Relaxed structures from a DFT study of gaseous Ta(SiMe3)F4; name: tetrafluoro(trimethylsilyl)tantalum

They can include metastable forms and fragments. An ion may have rearranged or come apart. Learned potentials proposed many of the starting structures.

The neutral form of Ta(SiMe3)F4 (3 C, 4 F, 9 H, 1 Si and 1 Ta atoms, singlet), relaxed in ωB97X-D3(BJ):
18
pbc="F F F"
Ta -0.271 -1.75 1.42
C 1.507 -0.146 -1.27
Si 0.005 0.264 -0.227
C -1.52 0.482 -1.285
C 0.318 1.771 0.839
H 2.394 -0.308 -0.638
H 1.725 0.686 -1.96
H 1.345 -1.052 -1.874
H -2.407 0.678 -0.664
H -1.389 1.331 -1.976
H -1.721 -0.421 -1.881
H 0.496 2.654 0.202
H 1.203 1.624 1.478
H -0.542 1.993 1.49
F 0.444 -3.307 0.682
F -1.075 -1.201 3.012
F -1.944 -2.091 0.625
F 1.432 -1.207 2.028

The cation of Ta(SiMe3)F4 (3 C, 4 F, 9 H, 1 Si and 1 Ta atoms, charge +1, doublet), relaxed in ωB97X-D3(BJ):
18
pbc="F F F"
Ta 0.034 -1.55 2.415
C 1.544 -0.006 -1.603
Si 0.128 0.45 -0.529
C -1.392 -0.579 -0.716
C -0.144 2.233 -0.192
H 2.464 0.518 -1.305
H 1.315 0.287 -2.642
H 1.728 -1.091 -1.596
H -2.142 -0.373 0.065
H -1.866 -0.326 -1.68
H -1.17 -1.658 -0.752
H -0.517 2.72 -1.109
H 0.791 2.738 0.095
H -0.895 2.39 0.597
F 0.447 -2.81 1.134
F -1.427 -0.464 2.709
F 0.7 -0.134 1.088
F 0.4 -2.343 4.019

The anion of Ta(SiMe3)F4 (3 C, 4 F, 9 H, 1 Si and 1 Ta atoms, charge -1, doublet), relaxed in ωB97X-D3(BJ):
18
pbc="F F F"
Ta -0.985 -1.485 1.535
C -1.19 0.891 -1.326
Si 0.097 0.148 -0.146
C 1.421 -0.64 -1.251
C 0.946 1.609 0.72
H -0.72 1.576 -2.054
H -1.703 0.091 -1.886
H -1.959 1.45 -0.768
H 2.238 -1.049 -0.634
H 0.987 -1.478 -1.821
H 1.85 0.087 -1.964
H 1.411 2.294 -0.01
H 1.732 1.246 1.403
H 0.222 2.182 1.323
F -1.046 -0.722 3.326
F 0.798 -2.079 2.053
F -2.921 -1.374 1.45
F -1.178 -2.747 0.051

The neutral form of Ta(SiMe3)F3 (3 C, 3 F, 9 H, 1 Si and 1 Ta atoms, doublet), relaxed in ωB97X-D3(BJ):
17
pbc="F F F"
Ta -1.259 2.011 0.523
C 0.753 -0.851 1.546
Si 0.111 -0.105 -0.055
C 1.565 0.291 -1.184
C -1.031 -1.319 -0.922
H 1.411 -0.145 2.077
H 1.334 -1.765 1.337
H -0.073 -1.12 2.222
H 1.226 0.729 -2.136
H 2.129 -0.628 -1.419
H 2.262 1 -0.71
H -1.433 -0.89 -1.854
H -1.883 -1.596 -0.282
H -0.486 -2.242 -1.18
F -2.759 1.621 1.609
F -1.91 2.248 -1.219
F 0.043 2.761 1.646

The cation of Ta(SiMe3)F3 (3 C, 3 F, 9 H, 1 Si and 1 Ta atoms, charge +1, singlet), relaxed in ωB97X-D3(BJ):
17
pbc="F F F"
Ta 2.188 0.319 0.655
C -1.169 1.404 0.682
Si -0.292 -0.037 -0.095
C -0.681 -1.696 0.649
C -0.206 -0.006 -1.951
H -0.81 2.371 0.296
H -1.087 1.401 1.78
H -2.241 1.329 0.432
H -0.054 -2.498 0.232
H -0.589 -1.698 1.746
H -1.73 -1.941 0.409
H 0.144 0.964 -2.337
H 0.429 -0.808 -2.356
H -1.226 -0.166 -2.342
F 2.909 -1.174 -0.094
F 1.909 0.321 2.455
F 2.507 1.915 -0.161

The anion of Ta(SiMe3)F3 (3 C, 3 F, 9 H, 1 Si and 1 Ta atoms, charge -1, singlet), relaxed in ωB97X-D3(BJ):
17
pbc="F F F"
Ta -1.405 2.089 0.589
C 0.835 -0.897 1.469
Si 0.066 -0.034 -0.043
C 1.56 0.304 -1.192
C -0.918 -1.387 -0.948
H 1.477 -0.194 2.027
H 1.445 -1.77 1.175
H 0.048 -1.242 2.161
H 1.231 0.736 -2.153
H 2.117 -0.625 -1.411
H 2.261 1.02 -0.73
H -1.355 -0.986 -1.877
H -1.753 -1.745 -0.322
H -0.282 -2.254 -1.205
F -2.927 2.675 1.623
F -2.328 1.82 -1.068
F -0.072 2.491 1.903
